Relaxed structures from a DFT study of interstitial Na at the inversion domain boundary of the type IDB* on (10-10) in ZnO (P63mc)

They can include metastable forms and reference structures, such as a clean host or a free molecule. Learned potentials proposed many of the starting structures, and made any amorphous part.

A guest at one site (NaO144Zn144, charge +1), relaxed in r2SCAN:
289
Lattice="9.7068 0 0 0 10.4233 0 0 0 33.7427" pbc="T T T"
Na 1.618 1.636 0.262
O 0.021 3.209 0.826
O 3.214 3.209 0.826
Zn 3.318 5.253 0.813
Zn 9.624 5.253 0.813
O 6.471 3.136 0.866
Zn 6.471 5.111 0.865
O 3.26 8.203 0.859
O 9.682 8.203 0.859
O 6.471 8.394 0.874
Zn 3.315 10.163 0.924
Zn 9.627 10.164 0.924
Zn 6.471 10.373 0.878
O 1.618 0.186 1.786
O 4.849 0.552 1.809
O 8.093 0.552 1.809
Zn 4.821 2.53 1.797
Zn 8.121 2.53 1.797
O 1.617 5.627 1.843
O 4.884 5.75 1.832
O 8.058 5.75 1.832
Zn 1.618 7.727 1.843
Zn 4.902 7.723 1.848
Zn 8.04 7.723 1.848
Zn 1.617 3.431 1.968
O 4.839 3.161 3.658
O 8.104 3.161 3.658
Zn 4.863 5.136 3.714
Zn 8.079 5.136 3.714
O 1.618 8.298 3.71
O 4.866 8.404 3.679
O 8.076 8.404 3.679
Zn 1.618 10.329 3.685
Zn 4.855 10.384 3.706
Zn 8.087 10.384 3.706
O 1.618 3.293 3.833
Zn 1.618 5.326 3.886
O 0.012 0.568 4.617
O 3.223 0.568 4.617
O 6.471 0.588 4.617
Zn 6.471 2.56 4.608
O 6.471 5.788 4.624
Zn 6.471 7.763 4.639
Zn 3.249 2.535 4.651
Zn 9.693 2.535 4.651
O 3.296 5.823 4.668
O 9.646 5.823 4.668
Zn 3.271 7.8 4.657
Zn 9.671 7.8 4.657
O 3.245 3.207 6.495
O 6.471 3.212 6.462
O 9.697 3.207 6.495
Zn 6.471 5.192 6.524
O 3.241 8.433 6.506
O 6.471 8.422 6.484
O 9.701 8.433 6.506
Zn 0.001 10.411 6.525
Zn 3.234 10.411 6.525
Zn 6.471 10.403 6.514
Zn 3.253 5.183 6.558
Zn 9.689 5.183 6.558
O 1.618 0.597 7.414
O 4.857 0.589 7.411
O 8.085 0.589 7.411
Zn 1.618 2.625 7.413
Zn 4.867 2.616 7.413
Zn 8.075 2.616 7.413
O 1.618 5.799 7.412
O 4.866 5.805 7.433
O 8.076 5.805 7.433
Zn 1.618 7.832 7.414
Zn 4.859 7.834 7.426
Zn 8.083 7.834 7.426
Zn 1.617 0.64 9.394
Zn 4.854 0.633 9.392
Zn 8.088 0.633 9.392
O 1.617 2.667 9.368
O 4.857 2.661 9.367
O 8.085 2.661 9.367
Zn 1.617 5.847 9.397
Zn 4.858 5.851 9.41
Zn 8.084 5.851 9.41
O 1.617 7.872 9.37
O 4.855 7.877 9.378
O 8.087 7.877 9.378
O 0 0.033 10.289
O 3.235 0.033 10.289
O 6.471 0.035 10.292
Zn 3.238 3.264 10.285
Zn 6.471 3.263 10.293
Zn 9.704 3.264 10.285
O 0 5.243 10.293
O 3.235 5.243 10.293
O 6.471 5.241 10.305
Zn 0.002 8.478 10.29
Zn 3.233 8.478 10.29
Zn 6.471 8.48 10.298
Zn -0.001 0.667 12.169
Zn 3.235 0.667 12.169
Zn 6.471 0.666 12.172
O 3.236 2.64 12.152
O 6.471 2.639 12.158
O 9.706 2.64 12.152
Zn 0 5.878 12.171
Zn 3.234 5.878 12.171
Zn 6.471 5.879 12.181
O 0 7.852 12.156
O 3.235 7.851 12.156
O 6.471 7.852 12.162
O 1.617 0.032 13.083
O 4.852 0.031 13.085
O 8.089 0.031 13.085
Zn 1.617 3.265 13.086
Zn 4.852 3.265 13.09
Zn 8.09 3.265 13.09
O 1.617 5.242 13.085
O 4.851 5.243 13.088
O 8.091 5.243 13.088
Zn 1.617 8.478 13.09
Zn 4.851 8.478 13.092
Zn 8.09 8.478 13.092
O 1.617 2.635 14.95
Zn 1.617 0.659 14.955
Zn 4.853 0.659 14.956
Zn 8.089 0.659 14.956
O 4.853 2.635 14.952
O 8.089 2.635 14.952
Zn 1.617 5.87 14.956
Zn 4.852 5.871 14.959
Zn 8.089 5.871 14.959
O 1.617 7.847 14.953
O 4.852 7.847 14.954
O 8.089 7.847 14.954
O 0 0.03 15.882
O 3.235 0.03 15.882
O 6.471 0.029 15.882
Zn 0 3.264 15.882
Zn 3.234 3.264 15.882
Zn 6.471 3.264 15.882
O 0 5.241 15.882
O 3.234 5.241 15.882
O 6.471 5.241 15.882
Zn 0 8.476 15.884
Zn 3.234 8.476 15.884
Zn 6.471 8.476 15.884
Zn -0.001 0.66 17.748
Zn 3.235 0.66 17.748
Zn 6.471 0.66 17.748
O -0.001 2.637 17.748
O 3.235 2.637 17.748
O 6.471 2.637 17.749
Zn -0.001 5.872 17.747
Zn 3.235 5.872 17.747
Zn 6.471 5.872 17.747
O -0.001 7.849 17.751
O 3.235 7.849 17.75
O 6.471 7.849 17.75
O 1.617 0.033 18.68
O 4.853 0.033 18.68
O 8.088 0.033 18.68
Zn 1.617 3.268 18.672
Zn 4.853 3.268 18.673
Zn 8.088 3.268 18.673
O 1.617 5.245 18.677
O 4.853 5.245 18.678
O 8.088 5.245 18.678
Zn 1.617 8.48 18.675
Zn 4.853 8.48 18.675
Zn 8.088 8.48 18.675
Zn 1.617 0.666 20.541
Zn 4.853 0.667 20.542
Zn 8.088 0.667 20.542
O 1.617 2.643 20.543
O 4.853 2.644 20.545
O 8.088 2.644 20.545
Zn 1.617 5.879 20.538
Zn 4.853 5.879 20.539
Zn 8.088 5.879 20.539
O 1.617 7.856 20.547
O 4.853 7.856 20.548
O 8.088 7.856 20.548
O -0.001 0.043 21.477
O 3.235 0.043 21.477
O 6.471 0.043 21.478
Zn 0 3.281 21.456
Zn 3.234 3.281 21.456
Zn 6.47 3.281 21.458
O 0 5.254 21.472
O 3.234 5.254 21.472
O 6.471 5.254 21.473
Zn -0.001 8.493 21.46
Zn 3.235 8.493 21.46
Zn 6.47 8.493 21.461
Zn 0 0.671 23.343
Zn 3.234 0.671 23.343
Zn 6.471 0.672 23.343
O 0.002 2.649 23.335
O 3.232 2.649 23.335
O 6.47 2.65 23.338
Zn 0.002 5.885 23.336
Zn 3.233 5.885 23.336
Zn 6.471 5.886 23.337
O 0 7.864 23.34
O 3.234 7.864 23.34
O 6.47 7.864 23.341
Zn 1.617 3.255 24.233
Zn 4.849 3.257 24.225
Zn 8.092 3.257 24.225
Zn 1.617 8.468 24.238
Zn 4.852 8.469 24.235
Zn 8.089 8.469 24.235
O 1.617 0.072 24.266
O 4.853 0.073 24.264
O 8.088 0.073 24.264
O 1.617 5.281 24.257
O 4.851 5.282 24.25
O 8.09 5.282 24.25
Zn 1.617 0.031 26.221
Zn 4.851 0.031 26.219
Zn 8.09 0.031 26.219
O 1.617 3.215 26.214
O 4.842 3.215 26.205
O 8.099 3.215 26.205
Zn 1.617 5.244 26.21
Zn 4.848 5.246 26.203
Zn 8.093 5.246 26.203
O 1.617 8.427 26.218
O 4.849 8.428 26.215
O 8.092 8.428 26.215
O 0 0.627 27.15
O 3.235 0.627 27.15
O 6.471 0.624 27.148
Zn 0.003 2.606 27.106
Zn 3.231 2.606 27.106
Zn 6.471 2.601 27.063
O 0 5.836 27.137
O 3.234 5.836 27.137
O 6.471 5.845 27.113
Zn 0 7.816 27.106
Zn 3.235 7.816 27.106
Zn 6.471 7.823 27.099
O 0.007 3.209 29.011
O 3.227 3.209 29.011
O 6.471 3.221 28.952
Zn 3.238 5.184 28.985
Zn 6.471 5.194 28.957
Zn 9.704 5.184 28.985
O 0.004 8.42 29.005
O 3.23 8.42 29.005
O 6.471 8.433 28.995
Zn 3.237 10.392 28.995
Zn 6.471 10.402 29.004
Zn 9.705 10.392 28.995
O 1.617 0.591 29.946
Zn 1.617 2.564 29.923
Zn 4.873 2.568 29.856
Zn 8.069 2.568 29.856
O 1.617 5.791 29.937
O 4.861 5.827 29.906
O 8.081 5.827 29.906
Zn 1.617 7.77 29.907
Zn 4.857 7.805 29.907
Zn 8.084 7.805 29.907
O 4.848 0.598 29.955
O 8.094 0.598 29.955
O 4.938 3.232 31.731
O 8.004 3.232 31.731
Zn 1.617 5.118 31.772
Zn 4.898 5.213 31.751
Zn 8.044 5.213 31.751
O 1.617 8.392 31.799
O 4.852 8.405 31.8
O 8.089 8.405 31.8
Zn 1.618 10.353 31.775
Zn 4.836 10.382 31.812
Zn 8.106 10.382 31.813
O 1.617 3.122 31.855
Zn 3.386 2.635 32.619
Zn 9.556 2.635 32.619
O 6.471 0.565 32.746
Zn 6.471 2.532 32.74
O 3.243 5.755 32.686
O 9.699 5.755 32.686
Zn 3.239 7.737 32.688
Zn 9.703 7.737 32.688
Zn 6.471 7.794 32.744
O 0.01 0.602 32.798
O 3.225 0.601 32.798
O 6.471 5.811 32.763

A guest at one site (NaO144Zn144, charge +1), relaxed in r2SCAN:
289
Lattice="9.7068 0 0 0 10.4233 0 0 0 33.7427" pbc="T T T"
Zn 4.851 1.761 0.239
O 3.264 3.064 0.706
O 6.439 3.064 0.706
Zn 3.237 5.082 0.849
Zn 6.465 5.082 0.849
O 9.704 3.128 0.859
Zn 9.704 5.109 0.872
O 3.241 8.25 0.878
O 6.461 8.251 0.878
O 9.704 8.352 0.885
Zn 3.16 10.183 0.943
Zn 6.542 10.183 0.943
Zn 9.704 10.329 0.895
O 4.851 0.495 1.73
O 1.614 0.538 1.806
O 8.088 0.538 1.806
Zn 1.655 2.515 1.778
Zn 8.047 2.515 1.778
O 1.631 5.705 1.79
O 8.071 5.705 1.79
Zn 1.596 7.68 1.836
Zn 8.106 7.68 1.836
O 4.851 5.612 1.878
Zn 4.851 7.622 1.859
Na 4.851 3.039 2.275
O 1.651 3.159 3.641
O 8.051 3.159 3.641
Zn 1.629 5.142 3.701
Zn 8.073 5.142 3.701
O 1.602 8.404 3.654
O 4.851 8.408 3.657
O 8.1 8.404 3.654
Zn 1.605 10.381 3.712
Zn 4.851 10.404 3.686
Zn 8.097 10.381 3.712
Zn 4.851 5.273 3.905
O 4.851 3.378 4.284
O 3.232 0.59 4.608
O 6.47 0.59 4.608
O 9.704 0.605 4.615
Zn 9.704 2.58 4.59
O 9.704 5.78 4.588
Zn 3.216 7.84 4.638
Zn 6.486 7.84 4.638
Zn 9.704 7.756 4.619
O 3.166 5.877 4.658
O 6.536 5.877 4.658
Zn 3.186 2.565 4.769
Zn 6.517 2.565 4.769
Zn 3.234 0.012 6.532
Zn 6.468 0.012 6.532
O 9.704 3.222 6.451
Zn 3.213 5.203 6.539
Zn 6.489 5.203 6.539
Zn 9.704 5.207 6.502
O 9.704 8.431 6.459
O 3.233 8.459 6.492
O 6.469 8.459 6.492
Zn 9.704 10.41 6.511
O 3.167 3.235 6.615
O 6.535 3.235 6.615
O 1.604 0.59 7.424
O 4.851 0.634 7.404
O 8.098 0.59 7.424
Zn 4.851 2.675 7.425
O 1.594 5.829 7.418
O 4.851 5.817 7.398
O 8.108 5.829 7.418
Zn 4.851 7.843 7.405
Zn 1.611 7.851 7.41
Zn 8.091 7.851 7.41
Zn 1.555 2.623 7.472
Zn 8.147 2.623 7.472
Zn 1.613 0.619 9.407
Zn 8.089 0.619 9.407
Zn 4.851 0.653 9.386
O 1.596 2.644 9.418
O 8.105 2.644 9.418
O 4.851 2.672 9.39
Zn 4.851 5.845 9.381
Zn 1.609 5.858 9.393
Zn 8.093 5.858 9.393
O 1.615 7.886 9.367
O 4.851 7.872 9.362
O 8.087 7.886 9.367
O 3.242 0.031 10.291
O 6.46 0.031 10.291
O 9.704 0.023 10.309
Zn 3.228 3.267 10.294
Zn 6.473 3.267 10.294
Zn 9.704 3.272 10.338
O 3.23 5.247 10.283
O 6.471 5.247 10.283
O 9.704 5.25 10.301
Zn 3.238 8.477 10.285
Zn 6.464 8.477 10.285
Zn 9.704 8.471 10.296
Zn 3.235 0.667 12.167
Zn 6.467 0.667 12.167
Zn 9.704 0.664 12.181
O 3.232 2.64 12.163
O 6.469 2.64 12.163
O 9.704 2.636 12.194
Zn 3.233 5.877 12.162
Zn 6.468 5.877 12.162
Zn 9.704 5.878 12.179
O 9.704 7.85 12.163
O 3.233 7.85 12.152
O 6.468 7.85 12.152
O 1.62 0.029 13.089
O 4.851 0.03 13.087
O 8.082 0.029 13.089
Zn 1.622 3.266 13.103
Zn 4.851 3.265 13.09
Zn 8.079 3.266 13.103
O 1.619 5.243 13.087
O 4.851 5.243 13.081
O 8.082 5.243 13.087
Zn 1.618 8.476 13.089
Zn 4.851 8.477 13.086
Zn 8.083 8.476 13.089
Zn 1.617 0.657 14.958
Zn 4.851 0.658 14.955
Zn 8.085 0.657 14.958
O 1.617 2.633 14.965
O 4.851 2.635 14.955
O 8.084 2.633 14.965
Zn 1.616 5.871 14.956
Zn 4.851 5.87 14.95
Zn 8.085 5.871 14.956
O 1.616 7.847 14.955
O 4.851 7.846 14.951
O 8.085 7.847 14.955
O 3.234 0.028 15.886
O 6.467 0.028 15.886
O 9.704 0.028 15.884
Zn 3.236 3.264 15.886
Zn 6.465 3.264 15.886
Zn 9.704 3.263 15.885
O 3.235 5.241 15.882
O 6.467 5.241 15.882
O 9.704 5.241 15.881
Zn 3.234 8.475 15.882
Zn 6.467 8.475 15.882
Zn 9.704 8.475 15.881
Zn 3.233 0.659 17.748
Zn 6.468 0.659 17.748
Zn 9.704 0.659 17.747
Zn 3.233 5.872 17.744
Zn 6.468 5.872 17.744
Zn 9.704 5.872 17.744
O 3.233 2.635 17.753
O 6.468 2.635 17.753
O 9.704 2.635 17.753
O 3.233 7.848 17.752
O 6.468 7.848 17.752
O 9.704 7.848 17.751
O 1.615 0.032 18.682
O 4.851 0.032 18.684
O 8.086 0.032 18.682
Zn 1.615 3.268 18.671
Zn 4.851 3.268 18.672
Zn 8.086 3.268 18.671
O 1.615 5.244 18.677
O 4.851 5.245 18.678
O 8.086 5.244 18.677
Zn 1.615 8.48 18.673
Zn 4.851 8.48 18.674
Zn 8.086 8.48 18.673
Zn 1.615 0.666 20.541
Zn 4.851 0.665 20.543
Zn 8.086 0.666 20.541
O 1.615 2.643 20.545
O 4.851 2.642 20.544
O 8.086 2.643 20.545
Zn 1.615 5.879 20.536
Zn 4.851 5.88 20.536
Zn 8.086 5.879 20.536
O 1.615 7.856 20.549
O 4.851 7.856 20.55
O 8.086 7.856 20.549
O 3.232 0.042 21.481
O 6.469 0.042 21.481
O 9.704 0.043 21.479
Zn 3.234 3.281 21.451
Zn 6.467 3.281 21.451
Zn 9.704 3.281 21.451
O 3.233 5.254 21.473
O 6.468 5.254 21.473
O 9.704 5.254 21.472
Zn 3.232 8.493 21.46
Zn 6.469 8.493 21.46
Zn 9.704 8.493 21.459
Zn 3.232 0.669 23.344
Zn 6.469 0.669 23.344
Zn 9.704 0.67 23.342
O 3.236 2.646 23.33
O 6.465 2.646 23.33
O 9.704 2.649 23.332
Zn 3.235 5.887 23.333
Zn 6.466 5.887 23.333
Zn 9.704 5.888 23.332
O 3.233 7.864 23.343
O 6.468 7.865 23.343
O 9.704 7.865 23.342
Zn 1.619 3.261 24.21
Zn 4.851 3.257 24.222
Zn 8.082 3.261 24.21
O 1.616 5.285 24.25
O 8.086 5.285 24.25
Zn 1.615 8.466 24.238
Zn 4.851 8.466 24.238
Zn 8.086 8.466 24.238
O 1.614 0.071 24.269
O 4.851 0.07 24.269
O 8.088 0.071 24.269
O 4.851 5.282 24.256
Zn 1.612 0.023 26.221
Zn 4.851 0.023 26.221
Zn 8.089 0.023 26.221
O 1.625 3.209 26.19
O 4.851 3.209 26.203
O 8.076 3.209 26.19
Zn 1.616 5.241 26.201
Zn 4.851 5.239 26.208
Zn 8.086 5.241 26.201
O 1.616 8.421 26.222
O 4.851 8.419 26.222
O 8.086 8.421 26.222
Zn 9.704 2.591 27.036
O 3.231 0.618 27.149
O 6.471 0.618 27.149
Zn 3.235 2.597 27.083
Zn 6.467 2.597 27.083
O 3.232 5.826 27.136
O 6.469 5.826 27.136
O 9.704 5.839 27.121
Zn 3.232 7.805 27.106
Zn 6.469 7.805 27.106
Zn 9.704 7.817 27.113
O 9.704 0.613 27.164
O 9.704 3.218 28.918
O 3.235 3.196 28.989
O 6.467 3.196 28.989
Zn 3.225 5.173 28.983
Zn 6.476 5.172 28.983
Zn 9.704 5.192 28.968
O 3.237 8.406 29.009
O 6.465 8.406 29.009
O 9.704 8.422 29.016
Zn 3.226 10.374 28.987
Zn 6.476 10.374 28.987
Zn 9.704 10.388 29.018
Zn 1.585 2.555 29.819
Zn 8.117 2.555 29.819
O 4.851 0.569 29.932
Zn 4.851 2.541 29.871
O 1.611 5.82 29.917
O 4.851 5.771 29.932
O 8.09 5.82 29.917
Zn 4.851 7.747 29.905
Zn 1.616 7.796 29.927
Zn 8.085 7.796 29.927
O 1.627 0.584 29.973
O 8.075 0.584 29.973
O 1.497 3.224 31.682
O 8.205 3.224 31.682
Zn 4.851 10.287 31.74
O 4.851 3.118 31.794
Zn 4.851 5.126 31.775
Zn 1.577 5.207 31.768
Zn 8.125 5.207 31.768
O 4.851 8.34 31.807
O 1.634 8.401 31.826
O 8.068 8.401 31.826
Zn 1.638 10.372 31.83
Zn 8.064 10.372 31.83
Zn 3.062 2.633 32.517
Zn 6.64 2.633 32.517
Zn 9.704 2.525 32.742
O 3.232 5.716 32.725
O 6.47 5.716 32.725
Zn 3.235 7.695 32.733
Zn 6.467 7.695 32.733
O 9.704 0.549 32.757
O 3.318 0.607 32.81
O 6.384 0.607 32.81
O 9.704 5.803 32.759
Zn 9.704 7.782 32.75

A guest at one site (NaO144Zn144, charge +1), relaxed in r2SCAN:
289
Lattice="9.7068 0 0 0 10.4233 0 0 0 33.7427" pbc="T T T"
Zn 0.002 5.204 0.843
Zn 3.257 5.199 0.84
Zn 6.454 5.199 0.84
O 0.003 3.226 0.864
O 3.242 3.222 0.861
O 6.469 3.222 0.861
O 0.003 8.435 0.866
O 3.248 8.436 0.861
O 6.464 8.436 0.861
Zn 0.002 10.411 0.854
Zn 3.243 10.412 0.854
Zn 6.469 10.412 0.854
O 1.622 0.615 1.799
O 4.856 0.612 1.814
O 8.09 0.615 1.799
Zn 1.623 2.589 1.766
Zn 4.856 2.589 1.779
Zn 8.089 2.589 1.766
O 1.633 5.83 1.766
O 4.856 5.822 1.825
O 8.078 5.83 1.766
Zn 1.628 7.807 1.766
Zn 4.856 7.801 1.79
Zn 8.084 7.807 1.766
Zn 1.666 5.18 3.6
Zn 8.046 5.18 3.6
O 1.644 8.44 3.649
O 8.068 8.44 3.649
O 1.626 3.207 3.657
O 4.856 3.22 3.66
O 8.085 3.207 3.657
Zn 4.856 5.199 3.688
O 4.856 8.416 3.679
Zn 1.632 10.418 3.653
Zn 4.856 10.395 3.665
Zn 8.079 10.418 3.653
O 0.003 5.862 4.438
Zn 0.003 7.846 4.51
O 0.002 0.597 4.609
O 3.241 0.6 4.622
O 6.471 0.601 4.622
Zn 0.003 2.574 4.55
Zn 3.249 2.575 4.565
Zn 6.463 2.575 4.565
O 3.224 5.803 4.637
O 6.488 5.803 4.637
Zn 3.237 7.779 4.583
Zn 6.475 7.779 4.583
Zn 0.002 5.333 6.236
O 0.002 3.239 6.434
O 0.003 8.37 6.433
O 3.242 3.211 6.452
O 6.469 3.211 6.452
Zn 3.206 5.194 6.52
Zn 6.506 5.195 6.52
O 3.233 8.39 6.475
O 6.478 8.389 6.475
Zn 0.003 10.347 6.456
Zn 3.259 10.365 6.477
Zn 6.452 10.365 6.477
Zn 1.659 2.482 7.26
Zn 8.052 2.48 7.259
O 1.616 0.521 7.403
O 8.096 0.52 7.403
O 4.856 0.584 7.402
Zn 4.856 2.617 7.37
O 1.543 5.754 7.448
O 4.856 5.77 7.413
O 8.168 5.755 7.448
Zn 1.613 7.805 7.378
Zn 4.856 7.8 7.381
Zn 8.099 7.805 7.378
Na -0.001 4.229 8.377
O 1.543 2.704 9.305
O 4.856 2.689 9.34
O 8.168 2.704 9.305
Zn 1.612 0.654 9.375
Zn 4.855 0.659 9.372
Zn 8.099 0.653 9.375
Zn 4.855 5.842 9.383
O 1.615 7.937 9.35
O 4.855 7.875 9.351
O 8.095 7.939 9.35
Zn 1.659 5.976 9.493
Zn 8.052 5.978 9.494
Zn 3.206 3.264 10.233
Zn 6.505 3.264 10.233
O 0.002 0.089 10.32
O 3.233 0.069 10.278
O 6.478 0.069 10.278
O 0.002 5.22 10.319
O 3.242 5.248 10.301
O 6.469 5.248 10.301
Zn 0.002 8.535 10.297
Zn 3.258 8.516 10.276
Zn 6.452 8.517 10.276
Zn 0.002 3.125 10.517
O 3.223 2.656 12.116
O 6.488 2.656 12.115
O 0.002 7.862 12.143
O 3.24 7.858 12.131
O 6.47 7.858 12.131
Zn 0.002 0.613 12.243
Zn 3.236 0.68 12.17
Zn 6.474 0.68 12.17
Zn 0.002 5.885 12.203
Zn 3.248 5.883 12.188
Zn 6.462 5.883 12.188
O 0.002 2.596 12.315
O 1.643 0.018 13.104
O 4.855 0.042 13.074
O 8.067 0.018 13.104
Zn 4.855 3.26 13.065
O 4.855 5.238 13.093
O 1.626 5.251 13.096
O 8.085 5.251 13.096
Zn 1.632 8.464 13.1
Zn 4.855 8.487 13.088
Zn 8.079 8.464 13.1
Zn 1.665 3.278 13.153
Zn 8.045 3.278 13.152
O 4.855 2.636 14.928
O 4.855 7.847 14.939
Zn 1.628 0.652 14.987
Zn 4.855 0.657 14.963
Zn 8.083 0.652 14.987
O 1.633 2.628 14.987
O 8.078 2.628 14.986
Zn 1.622 5.869 14.987
Zn 4.855 5.869 14.974
Zn 8.089 5.869 14.987
O 1.621 7.843 14.954
O 8.089 7.843 14.954
O 0.002 0.024 15.887
O 3.247 0.023 15.892
O 6.463 0.023 15.892
Zn 0.002 3.254 15.91
Zn 3.257 3.26 15.913
Zn 6.454 3.26 15.913
O 0.002 5.232 15.889
O 3.242 5.236 15.892
O 6.469 5.236 15.892
Zn 0.002 8.47 15.899
Zn 3.242 8.47 15.899
Zn 6.468 8.47 15.899
Zn 0.002 0.649 17.77
Zn 3.241 0.649 17.772
Zn 6.469 0.649 17.772
O 0.001 2.625 17.763
O 3.243 2.626 17.763
O 6.466 2.626 17.763
Zn 0.002 5.861 17.771
Zn 3.239 5.863 17.773
Zn 6.471 5.863 17.773
O 0.001 7.838 17.752
O 3.239 7.839 17.752
O 6.471 7.839 17.752
O 1.62 0.02 18.685
O 4.855 0.019 18.693
O 8.09 0.02 18.685
Zn 1.621 3.254 18.698
Zn 4.855 3.257 18.71
Zn 8.088 3.254 18.698
O 1.62 5.231 18.686
O 4.855 5.233 18.691
O 8.09 5.231 18.686
Zn 1.62 8.467 18.694
Zn 4.855 8.467 18.698
Zn 8.09 8.467 18.694
Zn 1.62 0.649 20.563
Zn 4.855 0.649 20.568
Zn 8.09 0.649 20.563
O 1.62 2.626 20.556
O 4.855 2.626 20.564
O 8.089 2.626 20.556
Zn 1.619 5.861 20.563
Zn 4.855 5.862 20.568
Zn 8.09 5.861 20.563
O 1.619 7.838 20.552
O 4.855 7.839 20.556
O 8.09 7.838 20.552
O 0.001 0.023 21.482
O 3.236 0.022 21.485
O 6.474 0.022 21.485
Zn 0.001 3.26 21.484
Zn 3.235 3.261 21.489
Zn 6.474 3.261 21.489
O 0.001 5.234 21.482
O 3.236 5.235 21.485
O 6.474 5.235 21.485
Zn 0.001 8.472 21.482
Zn 3.236 8.472 21.485
Zn 6.473 8.472 21.485
O 0.001 2.627 23.349
O 0.001 7.839 23.348
Zn 0.001 0.647 23.362
Zn 3.236 0.647 23.365
Zn 6.473 0.647 23.365
O 3.236 2.627 23.353
O 6.473 2.627 23.353
Zn 0.001 5.86 23.362
Zn 3.236 5.86 23.364
Zn 6.473 5.86 23.364
O 3.237 7.839 23.35
O 6.473 7.839 23.35
O 1.618 0.046 24.269
O 4.855 0.046 24.269
O 8.091 0.046 24.269
Zn 1.618 3.229 24.261
Zn 4.855 3.229 24.261
Zn 8.092 3.229 24.261
O 1.618 5.257 24.268
O 4.855 5.257 24.268
O 8.091 5.257 24.268
Zn 1.618 8.441 24.26
Zn 4.855 8.441 24.26
Zn 8.091 8.441 24.26
Zn 1.619 0.017 26.236
Zn 4.855 0.017 26.236
Zn 8.092 0.017 26.236
O 1.619 3.201 26.228
O 4.855 3.201 26.228
O 8.092 3.201 26.228
Zn 1.618 5.229 26.234
Zn 4.855 5.229 26.234
Zn 8.092 5.229 26.234
O 1.619 8.412 26.227
O 4.855 8.412 26.227
O 8.092 8.412 26.227
O 0.002 0.619 27.148
O 3.237 0.619 27.146
O 6.473 0.619 27.146
Zn 0.002 2.598 27.134
Zn 3.237 2.598 27.131
Zn 6.474 2.598 27.131
O 0.002 5.832 27.146
O 3.237 5.832 27.143
O 6.474 5.832 27.143
Zn 0.002 7.811 27.134
Zn 3.237 7.811 27.131
Zn 6.474 7.811 27.131
O 0.002 3.224 29.013
O 3.237 3.224 29.011
O 6.474 3.224 29.011
Zn 0.002 5.198 29.012
Zn 3.236 5.197 29.007
Zn 6.475 5.197 29.007
O 0.002 8.436 29.013
O 3.236 8.436 29.01
O 6.475 8.436 29.01
Zn 0.002 10.409 29.014
Zn 3.237 10.409 29.011
Zn 6.474 10.409 29.011
O 1.62 0.62 29.943
O 4.855 0.619 29.94
O 8.091 0.62 29.943
Zn 1.62 2.597 29.933
Zn 4.856 2.596 29.928
Zn 8.091 2.597 29.933
O 1.621 5.832 29.939
O 4.855 5.832 29.931
O 8.09 5.832 29.939
Zn 1.62 7.809 29.933
Zn 4.856 7.81 29.927
Zn 8.091 7.809 29.933
O 1.621 3.227 31.81
O 4.856 3.225 31.805
O 8.091 3.227 31.81
Zn 1.622 5.204 31.798
Zn 4.856 5.201 31.786
Zn 8.089 5.204 31.798
O 1.621 8.438 31.811
O 4.856 8.439 31.803
O 8.09 8.438 31.811
Zn 1.621 10.415 31.802
Zn 4.856 10.415 31.798
Zn 8.091 10.415 31.802
O 0.002 0.621 32.743
O 3.239 0.619 32.743
O 6.472 0.619 32.743
Zn 0.002 2.598 32.725
Zn 3.24 2.596 32.723
Zn 6.472 2.596 32.723
O 0.002 5.833 32.732
O 3.244 5.832 32.733
O 6.467 5.832 32.733
Zn 0.002 7.81 32.726
Zn 3.242 7.81 32.724
Zn 6.47 7.81 32.724
